Relaxed point defects in CdSe (Pa-3)

Each is one defect in a periodic cell, named by the atoms that it adds and removes. Nearby atoms may have rearranged, and its site needn't be the most stable one. Unless it was free, the lattice is the bulk crystal's, which may come from another functional.

One Se vacancy (Cd24Se23, charge +2), relaxed in r2SCAN+rVV10:
47
Lattice="7.4359 0 -7.4359 0 7.4359 -7.4359 7.4359 7.4359 7.4359" pbc="T T T"
Se 8.494 10.125 -10.178
Cd 6.39 8.564 -9.982
Cd 10.003 8.683 -8.554
Cd 8.522 4.852 -8.505
Se 6.33 6.345 -8.519
Se 10.099 12.184 -6.45
Se 10.096 4.712 -6.411
Se 2.684 4.788 -6.393
Se 8.498 8.492 -6.395
Cd 12.226 13.782 -6.359
Cd 5.667 3.019 -6.279
Cd 4.847 6.388 -6.314
Cd 6.344 10.002 -6.195
Cd 2.582 2.505 -4.926
Cd 8.659 6.325 -4.893
Cd 10.042 10.023 -4.87
Se 4.856 1.058 -4.752
Se 4.706 8.51 -4.763
Se 12.201 8.456 -4.775
Se 13.655 12.146 -4.833
Se 6.377 4.916 -4.7
Cd 10.262 2.848 -4.621
Cd 1.146 5.583 -4.431
Se 1.072 2.684 -2.678
Se 10.103 6.332 -2.678
Cd 13.805 8.514 -2.667
Se 8.473 10.102 -2.714
Se 10.011 13.666 -2.706
Cd 6.283 8.593 -2.59
Cd 12.241 12.245 -2.602
Cd 4.884 4.923 -2.507
Cd 12.366 4.948 -2.476
Se 2.68 6.396 -2.535
Cd 3.007 1.149 -1.801
Cd 8.54 4.862 -1.158
Cd 9.95 8.534 -1.201
Se 12.189 10.005 -1.184
Se 4.785 10.127 -1.063
Cd 8.501 12.208 -1.084
Se 4.895 2.715 -1.014
Se 6.412 6.444 -1.012
Se 8.496 8.456 1.027
Cd 4.852 6.28 1.129
Cd 6.285 9.93 1.106
Cd 8.54 6.227 2.499
Se 6.332 4.774 2.704
Se 6.484 6.488 6.481

One Se vacancy (Cd24Se23, charge -2), relaxed in r2SCAN+rVV10:
47
Lattice="7.4359 0 -7.4359 0 7.4359 -7.4359 7.4359 7.4359 7.4359" pbc="T T T"
Se 8.48 10.04 -10.243
Cd 6.214 8.602 -10.013
Cd 9.967 8.516 -8.664
Se 6.312 6.398 -8.486
Cd 8.398 4.656 -8.423
Cd 6.759 2.85 -6.547
Se 2.683 4.686 -6.38
Se 8.487 8.53 -6.386
Se 10.117 12.25 -6.414
Se 10.089 4.78 -6.344
Cd 4.82 6.359 -6.277
Cd 6.233 10.02 -6.277
Cd 12.356 13.75 -6.222
Cd 9.367 2.178 -5.433
Cd 1.411 6.684 -5.193
Se 5.082 1.232 -4.986
Cd 8.506 6.284 -4.859
Cd 10.047 10.05 -4.871
Cd 2.731 2.485 -4.789
Se 4.627 8.572 -4.759
Se 12.27 8.557 -4.768
Se 14.013 12.298 -4.751
Se 6.268 4.874 -4.64
Se 2.434 6.262 -2.653
Se 10.109 6.354 -2.666
Se 8.472 10.056 -2.695
Cd 12.315 12.259 -2.661
Se 1.24 2.465 -2.56
Cd 6.232 8.503 -2.64
Cd 13.778 8.625 -2.563
Se 10.144 13.857 -2.633
Cd 4.716 4.908 -2.477
Cd 4.891 12.281 -2.51
Cd 8.545 4.791 -1.22
Cd 8.639 12.239 -1.163
Cd 10.029 8.56 -1.147
Se 12.192 10.109 -1.068
Se 4.68 2.637 -1.004
Se 6.38 6.373 -0.999
Se 4.784 10.055 -1.018
Se 6.468 13.844 -1.006
Cd 2.431 0.953 -0.629
Se 8.542 8.501 1.087
Cd 4.812 6.305 1.193
Cd 6.372 10.102 1.165
Cd 8.599 6.297 2.625
Se 6.392 4.792 2.711

One Se vacancy (Cd24Se23, charge -1, atomic moments summing to 0.5 μB), relaxed in r2SCAN+rVV10:
47
Lattice="7.4359 0 -7.4359 0 7.4359 -7.4359 7.4359 7.4359 7.4359" pbc="T T T"
Se 8.49 10.04 -10.247
Cd 6.261 8.582 -9.988
Cd 8.489 4.801 -8.557
Cd 9.995 8.579 -8.636
Se 6.336 6.381 -8.471
Cd 6.595 2.712 -6.405
Se 2.674 4.75 -6.37
Se 10.025 4.686 -6.377
Se 8.493 8.512 -6.388
Se 10.09 12.236 -6.401
Cd 4.851 6.349 -6.252
Cd 6.256 10.016 -6.271
Cd 12.328 13.707 -6.266
Cd 9.433 2.097 -5.401
Cd 1.312 6.63 -5.102
Se 4.987 1.143 -4.904
Cd 8.557 6.278 -4.866
Cd 10.043 10.032 -4.867
Cd 2.691 2.54 -4.79
Se 12.251 8.517 -4.81
Se 4.649 8.567 -4.767
Se 6.325 4.82 -4.684
Se 13.974 12.289 -4.745
Se 2.56 6.345 -2.679
Se 10.11 6.365 -2.66
Se 8.499 10.065 -2.678
Se 1.159 2.535 -2.563
Cd 6.244 8.546 -2.623
Cd 13.738 8.588 -2.605
Cd 12.297 12.295 -2.64
Se 10.133 13.9 -2.616
Cd 4.779 4.875 -2.507
Cd 4.889 12.297 -2.526
Cd 8.551 4.798 -1.215
Cd 8.639 12.261 -1.17
Cd 10.049 8.572 -1.119
Se 12.239 10.113 -1.055
Se 4.709 2.63 -1.011
Se 6.382 6.385 -1.019
Se 4.796 10.092 -1.017
Se 6.465 13.856 -1.01
Cd 2.429 1.064 -0.71
Cd 4.78 6.244 1.144
Se 8.547 8.507 1.095
Cd 6.371 10.086 1.165
Cd 8.589 6.301 2.631
Se 6.377 4.794 2.694

One Cd vacancy (Cd23Se24, charge -1, atomic moments summing to 0.7 μB), relaxed in r2SCAN+rVV10:
47
Lattice="7.4359 0 -7.4359 0 7.4359 -7.4359 7.4359 7.4359 7.4359" pbc="T T T"
Se 8.575 10.122 -10.258
Cd 6.413 8.672 -9.978
Cd 9.963 8.627 -8.64
Cd 8.604 4.912 -8.51
Se 6.371 6.395 -8.524
Se 10.069 4.622 -6.371
Se 2.674 4.778 -6.404
Se 8.474 8.479 -6.381
Se 10.071 12.208 -6.408
Cd 6.4 2.555 -6.285
Cd 4.914 6.325 -6.275
Cd 6.208 9.983 -6.259
Cd 12.267 13.735 -6.293
Se 1.254 8.669 -6.194
Cd 8.629 6.21 -4.897
Cd 1.157 6.356 -4.906
Cd 10.011 10.013 -4.871
Se 4.828 1.06 -4.762
Cd 2.625 2.589 -4.843
Se 4.657 8.484 -4.794
Se 12.212 8.484 -4.802
Se 13.827 12.211 -4.785
Se 6.375 4.744 -4.749
Se 1.068 2.691 -2.668
Se 2.65 6.374 -2.692
Cd 6.249 8.517 -2.704
Se 8.479 10.084 -2.678
Se 10.069 13.833 -2.658
Cd 4.85 4.87 -2.562
Cd 12.266 4.862 -2.575
Se 10.046 6.347 -2.614
Cd 13.737 8.612 -2.617
Cd 12.281 12.304 -2.594
Cd 8.478 4.715 -1.167
Cd 2.532 1.163 -1.057
Se 4.758 2.655 -1.066
Cd 10.026 8.567 -1.144
Se 4.808 10.08 -1.076
Cd 8.565 12.273 -1.138
Se 6.38 6.407 -1.027
Se 13.834 6.43 -1.035
Se 12.234 10.104 -1.028
Cd 4.705 6.244 1.074
Se 8.519 8.496 1.07
Cd 6.31 10.01 1.109
Cd 8.543 6.275 2.579
Se 6.326 4.8 2.653

One interstitial Se atom (Cd24Se25, charge -2), loosely relaxed in r2SCAN+rVV10:
49
Lattice="7.4359 0 -7.4359 0 7.4359 -7.4359 7.4359 7.4359 7.4359" pbc="T T T"
Se 8.432 8.452 -13.662
Cd 8.152 6.222 -12.098
Se 8.52 10.167 -10.111
Cd 6.163 8.801 -9.995
Cd 4.874 5.197 -9.743
Se 7.257 6.457 -9.643
Cd 9.062 4.763 -8.687
Cd 10.074 8.502 -8.743
Se 4.774 7.121 -7.748
Cd 6.194 9.596 -6.6
Se 8.601 8.535 -6.477
Se 10.04 12.239 -6.464
Cd 6.326 2.61 -6.292
Se 10.122 4.826 -6.323
Cd 12.228 13.753 -6.278
Se 2.254 4.64 -6.141
Cd 4.265 6.245 -5.413
Se 6.504 4.879 -4.909
Cd 8.63 6.445 -4.88
Cd 10.12 10.086 -4.911
Se 4.735 1.123 -4.8
Se 12.224 8.409 -4.794
Se 13.423 11.969 -4.799
Cd 2.466 2.455 -4.676
Se 4.873 8.741 -4.53
Se 9.911 13.768 -2.877
Se 3.118 6.339 -2.749
Se 10.126 6.466 -2.668
Se 8.639 10.168 -2.664
Cd 5.384 5.04 -2.551
Cd 13.618 8.655 -2.553
Se 1.075 2.512 -2.467
Cd 6.407 8.814 -2.432
Cd 8.621 4.881 -1.2
Se 4.716 3.013 -1.146
Cd 10.071 8.639 -1.055
Cd 8.597 12.375 -1.1
Cd 2.584 0.896 -0.979
Se 13.772 6.442 -1.026
Se 4.707 10.21 -0.989
Se 12.215 10.264 -0.991
Se 6.613 6.616 -0.92
Cd 4.946 6.209 1.111
Se 8.505 8.456 1.088
Cd 6.316 9.937 1.08
Cd 8.36 6.165 2.485
Cd 2.6 2.6 2.59
Se 6.321 4.557 2.615
Cd 4.89 4.91 4.804

One interstitial Se atom (Cd24Se25, charge -1, atomic moments summing to 0.7 μB), relaxed in r2SCAN+rVV10:
49
Lattice="7.4359 0 -7.4359 0 7.4359 -7.4359 7.4359 7.4359 7.4359" pbc="T T T"
Se 8.5 8.441 -13.696
Cd 8.267 6.288 -12.031
Cd 6.252 8.913 -10.11
Se 8.582 10.2 -10.084
Cd 4.827 5.09 -9.89
Se 7.188 6.494 -9.448
Cd 9.017 4.711 -8.643
Cd 10.042 8.539 -8.628
Se 4.909 7.048 -7.884
Cd 6.226 9.828 -6.476
Se 8.526 8.521 -6.429
Se 10.057 12.214 -6.446
Cd 6.355 2.568 -6.339
Se 10.116 4.833 -6.308
Cd 12.243 13.725 -6.288
Se 2.316 4.668 -6.156
Cd 4.431 6.127 -5.555
Cd 8.576 6.412 -4.856
Cd 10.049 10.056 -4.885
Se 4.753 1.105 -4.824
Se 6.517 4.754 -4.782
Se 12.224 8.482 -4.774
Cd 2.625 10.038 -4.839
Se 13.589 12.049 -4.787
Cd 2.478 2.447 -4.741
Se 4.842 8.624 -4.606
Se 9.907 13.766 -2.869
Se 2.945 6.404 -2.738
Se 10.108 6.473 -2.669
Se 8.582 10.173 -2.655
Cd 12.282 4.903 -2.592
Se 1.101 2.503 -2.51
Cd 5.174 5.023 -2.528
Cd 13.65 8.635 -2.543
Cd 6.366 8.778 -2.484
Cd 8.585 4.938 -1.166
Se 4.721 2.931 -1.117
Cd 10.068 8.653 -1.092
Cd 8.589 12.37 -1.09
Cd 2.663 0.917 -1.031
Se 13.779 6.428 -1.03
Se 6.506 6.583 -0.953
Se 4.721 10.184 -0.995
Se 12.222 10.253 -1.011
Se 8.486 8.446 1.042
Cd 6.321 9.972 1.088
Cd 4.901 6.287 1.151
Cd 8.384 6.182 2.474
Se 6.291 4.62 2.638

One interstitial Cd atom (Cd25Se24, charge +2), loosely relaxed in r2SCAN+rVV10:
49
Lattice="7.4359 0 -7.4359 0 7.4359 -7.4359 7.4359 7.4359 7.4359" pbc="T T T"
Cd 6.254 8.487 -10.089
Se 8.338 10.125 -9.944
Cd 8.419 4.871 -8.653
Se 6.303 6.4 -8.519
Cd 9.944 8.636 -8.319
Se 10.015 5.235 -6.559
Se 2.699 4.763 -6.451
Cd 6.558 10.222 -6.496
Se 1.174 8.502 -6.442
Se 10.093 12.179 -6.401
Cd 12.247 13.738 -6.355
Cd 6.371 2.565 -6.317
Cd 4.872 6.269 -6.308
Se 8.426 8.44 -6.228
Cd 2.607 2.574 -4.927
Cd 1.072 6.101 -4.938
Se 4.951 8.577 -4.929
Se 4.802 1.062 -4.829
Se 6.356 4.731 -4.772
Se 12.248 8.582 -4.777
Cd 10.029 10.023 -4.829
Se 13.736 12.191 -4.806
Cd 8.493 6.233 -4.645
Cd 2.497 8.807 -4.018
Se 10.063 13.701 -2.762
Se 1.081 2.704 -2.723
Cd 4.795 4.957 -2.652
Se 10.158 6.4 -2.65
Se 2.579 6.451 -2.696
Se 8.517 10.145 -2.667
Cd 6.369 8.647 -2.595
Cd 13.75 8.599 -2.601
Cd 12.27 12.231 -2.589
Cd 4.881 12.285 -2.584
Cd 2.594 1.024 -1.413
Se 6.374 6.419 -1.152
Se 4.782 2.726 -1.128
Cd 8.603 4.988 -1.103
Se 13.822 6.414 -1.063
Cd 10.039 8.608 -1.144
Se 4.741 10.069 -1.099
Cd 8.526 12.303 -1.13
Se 12.252 10.089 -1.028
Se 8.491 8.493 1.018
Cd 3.258 2.83 1.08
Cd 4.943 6.482 1.078
Cd 6.32 10.035 1.06
Cd 8.536 6.29 2.507
Se 6.316 4.818 2.601

Se in place of one Cd atom (Cd23Se25, charge +1, atomic moments summing to 0.7 μB), relaxed in r2SCAN+rVV10:
48
Lattice="7.4359 0 -7.4359 0 7.4359 -7.4359 7.4359 7.4359 7.4359" pbc="T T T"
Cd 6.09 8.436 -10.011
Se 8.387 9.91 -9.991
Cd 8.554 4.869 -8.651
Se 6.36 6.326 -8.474
Cd 10.175 8.498 -8.536
Se 13.925 13.925 -8.379
Se 10.139 4.805 -6.537
Se 8.487 8.538 -6.469
Se 2.659 4.777 -6.397
Se 10.084 12.2 -6.427
Cd 6.21 2.668 -6.313
Cd 12.26 13.712 -6.302
Se 8.572 1.226 -6.171
Cd 4.899 6.241 -6.25
Cd 6.253 10.034 -6.227
Cd 8.635 6.335 -4.99
Cd 2.547 2.577 -4.872
Cd 10.022 10.009 -4.893
Se 4.758 1.068 -4.822
Cd 1.125 6.21 -4.821
Se 4.807 8.415 -4.791
Se 12.226 8.513 -4.8
Se 13.785 12.198 -4.754
Se 9.633 2.757 -4.653
Se 6.475 4.751 -4.728
Se 1.063 2.634 -2.658
Se 10.102 6.327 -2.728
Se 2.688 6.368 -2.7
Cd 6.338 8.555 -2.652
Se 8.529 10.085 -2.701
Cd 4.88 4.867 -2.606
Cd 13.726 8.58 -2.617
Cd 12.247 12.266 -2.567
Se 10.079 13.827 -2.632
Cd 8.577 4.879 -1.171
Cd 10.002 8.518 -1.164
Cd 8.571 12.242 -1.152
Cd 2.649 1.184 -1.142
Se 6.397 6.386 -1.07
Se 4.839 10.111 -1.09
Se 12.19 10.062 -1.063
Se 4.809 2.701 -1.038
Se 8.495 8.47 1.033
Cd 4.906 6.311 1.134
Cd 6.329 10.02 1.11
Cd 8.597 6.291 2.58
Se 6.388 4.801 2.709
Cd 4.93 4.933 4.918

Cd in place of one Se atom (Cd25Se23, charge +2), relaxed in r2SCAN+rVV10:
48
Lattice="7.4359 0 -7.4359 0 7.4359 -7.4359 7.4359 7.4359 7.4359" pbc="T T T"
Se 8.524 10.099 -10.225
Cd 6.399 8.588 -9.958
Cd 12.295 12.303 -9.987
Cd 10.005 8.718 -8.551
Cd 8.555 4.879 -8.499
Se 6.36 6.371 -8.484
Cd 8.041 0.691 -6.74
Se 10.09 4.661 -6.39
Se 2.707 4.819 -6.381
Se 8.497 8.496 -6.378
Se 10.059 12.187 -6.436
Cd 5.86 2.968 -6.275
Cd 4.899 6.421 -6.258
Cd 12.195 13.719 -6.332
Cd 6.336 10.029 -6.153
Cd 2.651 2.535 -4.879
Cd 8.692 6.299 -4.888
Cd 10.047 10.021 -4.864
Se 4.907 1.039 -4.777
Se 12.216 8.472 -4.814
Se 4.671 8.558 -4.754
Se 13.735 12.184 -4.795
Se 6.398 4.902 -4.674
Cd 1.189 5.825 -4.5
Se 10.137 6.372 -2.659
Cd 13.79 8.559 -2.715
Se 8.483 10.087 -2.703
Se 10.066 13.77 -2.669
Se 1.104 2.668 -2.641
Cd 6.247 8.602 -2.576
Cd 12.277 12.295 -2.571
Cd 4.889 4.929 -2.495
Se 2.708 6.423 -2.522
Cd 2.909 1.182 -1.453
Cd 8.552 4.853 -1.215
Cd 9.981 8.557 -1.168
Se 12.224 10.034 -1.158
Cd 8.579 12.2 -1.125
Se 4.915 2.729 -0.989
Se 6.425 6.454 -0.998
Se 4.804 10.159 -1.017
Cd 4.842 6.238 1.134
Se 8.544 8.496 1.059
Cd 6.343 9.968 1.126
Cd 2.329 2.338 2.313
Cd 8.572 6.283 2.539
Se 6.376 4.816 2.734
Se 6.495 6.496 6.48

Cd in place of one Se atom (Cd25Se23, charge -2), relaxed in r2SCAN+rVV10:
48
Lattice="7.4359 0 -7.4359 0 7.4359 -7.4359 7.4359 7.4359 7.4359" pbc="T T T"
Cd 8.262 6.414 -11.823
Cd 6.579 8.332 -10.397
Se 8.61 10.134 -10.232
Cd 10.007 8.535 -8.65
Se 6.282 6.327 -8.526
Cd 8.37 4.628 -8.398
Cd 0.747 7.991 -6.62
Se 10.092 12.209 -6.461
Cd 6.628 2.895 -6.369
Se 10.113 4.793 -6.363
Cd 4.594 6.414 -6.448
Se 8.523 8.533 -6.393
Cd 6.257 9.988 -6.36
Se 2.411 4.921 -6.203
Cd 12.286 13.766 -6.161
Se 4.845 1.273 -4.985
Cd 2.588 2.619 -4.862
Cd 8.544 6.318 -4.871
Cd 10.076 10.052 -4.864
Se 6.237 5.03 -4.786
Se 4.667 8.553 -4.799
Se 12.213 8.423 -4.747
Se 13.674 12.002 -4.746
Se 10.097 6.389 -2.654
Cd 6.26 8.582 -2.667
Se 8.484 10.108 -2.694
Se 10.075 13.83 -2.736
Se 1.21 2.529 -2.598
Cd 12.304 4.902 -2.554
Cd 13.751 8.724 -2.562
Cd 12.149 12.2 -2.606
Cd 4.875 4.823 -2.532
Se 2.623 6.182 -2.422
Se 5.085 2.531 -1.284
Cd 8.544 4.816 -1.202
Se 6.41 6.425 -1.059
Cd 9.996 8.577 -1.137
Se 4.785 10.104 -1.07
Cd 8.652 12.291 -1.129
Se 12.128 10.115 -0.988
Cd 2.861 1.09 -0.879
Se 13.893 6.485 -0.938
Cd 4.877 6.261 1.114
Se 8.507 8.477 1.067
Cd 6.284 9.902 1.098
Cd 2.332 2.419 2.198
Cd 8.57 6.255 2.552
Se 6.376 4.741 2.69

Cd in place of one Se atom (Cd25Se23, charge -1, atomic moments summing to 0.5 μB), relaxed in r2SCAN+rVV10:
48
Lattice="7.4359 0 -7.4359 0 7.4359 -7.4359 7.4359 7.4359 7.4359" pbc="T T T"
Se 8.492 10.074 -10.162
Cd 6.326 8.496 -10.126
Cd 12.307 12.313 -9.952
Cd 9.976 8.555 -8.582
Se 6.305 6.345 -8.544
Cd 8.331 4.488 -8.329
Cd 0.719 8.097 -6.687
Cd 6.601 2.988 -6.48
Se 10.095 12.205 -6.462
Cd 4.696 6.4 -6.436
Se 8.47 8.514 -6.36
Se 10.112 4.735 -6.322
Se 2.563 4.816 -6.317
Cd 6.242 10.005 -6.248
Cd 12.29 13.731 -6.207
Cd 9.748 2.402 -5.069
Se 5.028 1.228 -4.995
Cd 2.727 2.543 -4.936
Cd 8.535 6.281 -4.87
Cd 10.046 10.044 -4.871
Se 4.627 8.514 -4.772
Se 12.222 8.486 -4.771
Se 13.814 12.123 -4.763
Se 6.226 4.996 -4.727
Cd 1.125 6.344 -4.577
Se 10.118 13.787 -2.789
Se 1.226 2.532 -2.727
Se 10.097 6.348 -2.673
Se 8.439 10.102 -2.721
Cd 6.232 8.56 -2.624
Cd 13.767 8.699 -2.591
Cd 12.23 12.19 -2.643
Cd 4.792 4.922 -2.526
Se 2.5 6.192 -2.349
Cd 8.519 4.834 -1.199
Cd 9.975 8.561 -1.213
Cd 8.652 12.278 -1.171
Cd 2.809 1.057 -1.094
Se 4.915 2.679 -1.105
Se 12.113 10.089 -1.054
Se 6.38 6.419 -1.014
Se 4.771 10.096 -1.037
Se 8.54 8.49 1.031
Cd 6.339 9.968 1.121
Cd 4.834 6.268 1.173
Cd 8.558 6.283 2.513
Se 6.374 4.775 2.727
Se 6.489 6.49 6.476

Se in place of one Cd atom (Cd63Se65, charge +2), relaxed in r2SCAN+rVV10:
128
Lattice="14.8717 0 0 0 14.8717 0 0 0 14.8717" pbc="T T T"
Se 2.589 4.713 0.979
Se 1.1 8.487 1.048
Cd 4.864 13.624 1.017
Se 8.481 1.045 1.107
Se 10.109 4.771 1.079
Se 8.521 8.501 1.069
Se 2.617 12.231 1.072
Se 10.085 12.21 1.091
Cd 12.255 13.71 1.146
Se 1.233 1.24 1.24
Cd 6.318 2.572 1.15
Cd 13.653 2.719 1.152
Cd 4.87 6.303 1.168
Cd 12.265 6.341 1.19
Cd 6.337 10.024 1.169
Cd 13.787 10.026 1.188
Se 4.716 0.97 2.606
Se 12.221 1.076 2.611
Se 2.611 2.63 2.64
Cd 10.002 2.588 2.615
Cd 1.135 6.326 2.576
Cd 8.569 6.302 2.58
Cd 2.613 10.016 2.575
Cd 10.031 10.014 2.622
Cd 8.587 13.726 2.646
Se 6.367 4.752 2.672
Se 13.819 4.83 2.711
Se 4.798 8.493 2.681
Se 12.242 8.527 2.709
Se 6.366 12.247 2.681
Se 13.804 12.239 2.701
Cd 1.155 13.661 2.717
Se 0.975 2.602 4.698
Se 2.677 6.373 4.741
Cd 13.615 0.997 4.85
Se 8.492 2.685 4.806
Se 10.087 6.419 4.778
Se 1.079 10.114 4.764
Se 8.494 10.151 4.794
Se 2.705 13.824 4.832
Se 10.156 13.859 4.799
Cd 6.303 1.17 4.879
Cd 4.878 4.875 4.874
Cd 12.261 4.898 4.891
Cd 6.326 8.594 4.885
Cd 13.762 8.59 4.907
Cd 4.887 12.269 4.902
Cd 12.304 12.261 4.92
Cd 2.579 1.15 6.319
Cd 10.025 1.175 6.345
Cd 1.17 4.895 6.304
Cd 8.59 4.895 6.327
Cd 2.582 8.578 6.293
Cd 10.015 8.61 6.315
Cd 1.19 12.263 6.339
Cd 8.614 12.346 6.322
Se 4.75 2.678 6.372
Se 12.26 2.671 6.362
Se 6.391 6.398 6.39
Se 13.84 6.378 6.402
Se 4.778 10.091 6.415
Se 12.235 10.092 6.445
Se 6.402 13.846 6.376
Se 13.856 13.778 6.435
Se 1.046 1.108 8.476
Se 8.498 1.068 8.526
Se 2.683 4.801 8.49
Se 10.146 4.795 8.496
Se 1.071 8.526 8.496
Se 8.496 8.502 8.501
Se 2.707 12.244 8.525
Se 10.135 12.223 8.513
Cd 6.296 2.579 8.58
Cd 13.73 2.65 8.593
Cd 4.888 6.328 8.589
Cd 12.339 6.325 8.617
Cd 6.308 10.016 8.609
Cd 12.319 13.734 8.625
Cd 4.908 13.759 8.588
Cd 13.754 10.066 8.656
Cd 2.582 2.613 10.007
Cd 10.012 2.622 10.035
Cd 1.173 6.346 10.02
Cd 8.601 6.316 10.017
Cd 2.621 10.036 10.013
Cd 10.023 10.025 10.024
Cd 1.183 13.794 10.017
Se 4.768 1.077 10.115
Se 12.212 1.093 10.084
Se 6.411 4.78 10.091
Se 12.224 8.519 10.138
Se 6.44 12.233 10.094
Cd 8.651 13.751 10.065
Se 13.858 4.804 10.158
Se 4.791 8.494 10.151
Se 13.869 12.273 10.189
Se 1.075 2.619 12.226
Se 8.523 2.712 12.244
Se 10.088 6.449 12.235
Se 1.092 10.087 12.211
Se 8.513 10.14 12.222
Se 2.695 13.811 12.233
Cd 13.714 1.149 12.255
Cd 6.34 1.191 12.272
Cd 4.896 4.891 12.271
Cd 12.26 4.925 12.306
Se 2.673 6.37 12.252
Cd 6.322 8.62 12.344
Cd 13.737 8.628 12.325
Cd 4.913 12.31 12.264
Se 10.19 13.872 12.271
Cd 12.437 12.438 12.434
Cd 1.009 4.862 13.62
Cd 2.715 1.158 13.662
Cd 2.642 8.592 13.736
Cd 1.15 12.258 13.709
Cd 8.626 12.325 13.733
Cd 10.018 1.189 13.791
Se 4.828 2.711 13.828
Se 12.234 2.702 13.802
Cd 8.585 4.915 13.759
Se 6.372 6.409 13.845
Cd 10.065 8.662 13.754
Se 6.434 13.855 13.779
Se 13.778 6.438 13.857
Se 4.793 10.16 13.857
Se 12.272 10.195 13.869
Se 14.011 14.014 14.011

One Cd vacancy (Cd63Se64, charge -2), relaxed in r2SCAN+rVV10:
127
Lattice="14.8717 0 0 0 14.8717 0 0 0 14.8717" pbc="T T T"
Se 8.434 1.073 1.038
Se 10.075 4.767 1.026
Se 8.485 8.479 1.04
Se 2.693 12.203 1.045
Se 10.101 12.211 1.04
Se 2.669 4.618 1.05
Cd 4.697 6.253 1.067
Cd 12.277 6.293 1.099
Se 1.037 8.433 1.073
Cd 6.263 9.968 1.102
Cd 13.755 10.014 1.136
Cd 6.141 2.542 1.181
Cd 13.856 2.462 1.167
Cd 12.292 13.75 1.156
Cd 4.903 13.779 1.215
Se 1.304 1.303 1.306
Cd 1.175 6.138 2.537
Cd 8.536 13.745 2.535
Cd 1.163 13.852 2.457
Cd 10.014 2.565 2.551
Se 6.323 4.796 2.61
Se 13.76 4.752 2.623
Cd 8.527 6.267 2.558
Se 4.738 8.457 2.632
Se 12.195 8.493 2.637
Cd 2.556 10.014 2.556
Cd 10 10.018 2.566
Se 13.864 12.223 2.635
Se 4.627 1.05 2.673
Se 12.204 1.052 2.692
Se 6.399 12.138 2.655
Se 1.058 2.672 4.613
Cd 6.263 1.071 4.699
Se 8.459 2.638 4.734
Se 10.079 6.35 4.749
Se 10.066 13.777 4.744
Cd 4.792 4.79 4.795
Cd 12.292 4.828 4.839
Se 2.609 6.324 4.792
Cd 6.264 8.535 4.822
Cd 13.723 8.538 4.837
Se 1.034 10.076 4.764
Se 8.474 10.054 4.766
Cd 4.84 12.297 4.83
Cd 12.298 12.293 4.8
Se 2.623 13.762 4.751
Cd 13.789 1.218 4.9
Cd 2.548 1.182 6.133
Cd 1.071 4.699 6.25
Cd 9.974 1.107 6.259
Se 4.801 2.61 6.326
Cd 8.532 4.826 6.257
Se 6.339 6.339 6.335
Cd 2.564 8.531 6.267
Cd 10.014 8.538 6.281
Se 4.753 10.081 6.349
Se 12.194 10.094 6.35
Cd 1.1 12.28 6.29
Cd 8.546 12.257 6.278
Se 12.146 2.655 6.401
Se 13.807 6.359 6.376
Se 6.381 13.808 6.359
Se 13.782 13.819 6.363
Se 1.077 1.039 8.432
Se 8.482 1.039 8.484
Cd 13.751 2.538 8.544
Cd 6.274 2.56 8.531
Se 2.636 4.736 8.453
Se 10.052 4.766 8.469
Cd 4.826 6.256 8.532
Cd 12.257 6.276 8.547
Se 1.041 8.483 8.479
Se 8.477 8.474 8.476
Cd 6.285 10.012 8.535
Se 2.641 12.193 8.49
Se 10.08 12.199 8.479
Cd 4.84 13.717 8.536
Cd 13.719 10.014 8.551
Cd 12.283 13.725 8.565
Cd 2.569 2.555 10.009
Cd 10.018 2.569 9.996
Cd 1.1 6.258 9.967
Cd 8.532 6.278 10.009
Cd 2.573 9.998 10.012
Cd 10.005 10.002 10
Cd 8.546 13.716 10.012
Cd 1.133 13.752 10.009
Se 4.773 1.031 10.075
Se 12.214 1.044 10.101
Se 6.349 4.748 10.082
Se 13.775 4.743 10.072
Se 4.772 8.471 10.05
Se 12.202 8.48 10.079
Se 6.351 12.19 10.095
Se 13.811 12.203 10.096
Se 2.651 6.403 12.139
Se 8.493 2.644 12.191
Se 1.054 2.699 12.198
Se 10.092 6.353 12.191
Se 1.046 10.104 12.207
Se 8.483 10.084 12.197
Se 10.094 13.815 12.204
Se 2.634 13.868 12.222
Cd 6.296 1.107 12.282
Cd 13.757 1.161 12.295
Cd 4.825 4.841 12.295
Cd 12.288 4.802 12.303
Cd 6.282 8.552 12.256
Cd 13.73 8.569 12.283
Cd 4.799 12.303 12.293
Cd 12.306 12.312 12.31
Cd 8.535 4.841 13.715
Cd 2.538 8.544 13.746
Cd 10.016 8.554 13.717
Cd 1.155 12.297 13.746
Cd 8.564 12.287 13.722
Cd 10.014 1.142 13.753
Se 4.751 2.629 13.764
Cd 1.214 4.907 13.782
Se 6.36 6.382 13.803
Se 13.816 6.368 13.78
Se 4.745 10.072 13.776
Se 12.206 10.098 13.811
Se 6.366 13.786 13.814
Se 13.835 13.838 13.833
Cd 2.46 1.171 13.853
Se 12.225 2.638 13.865
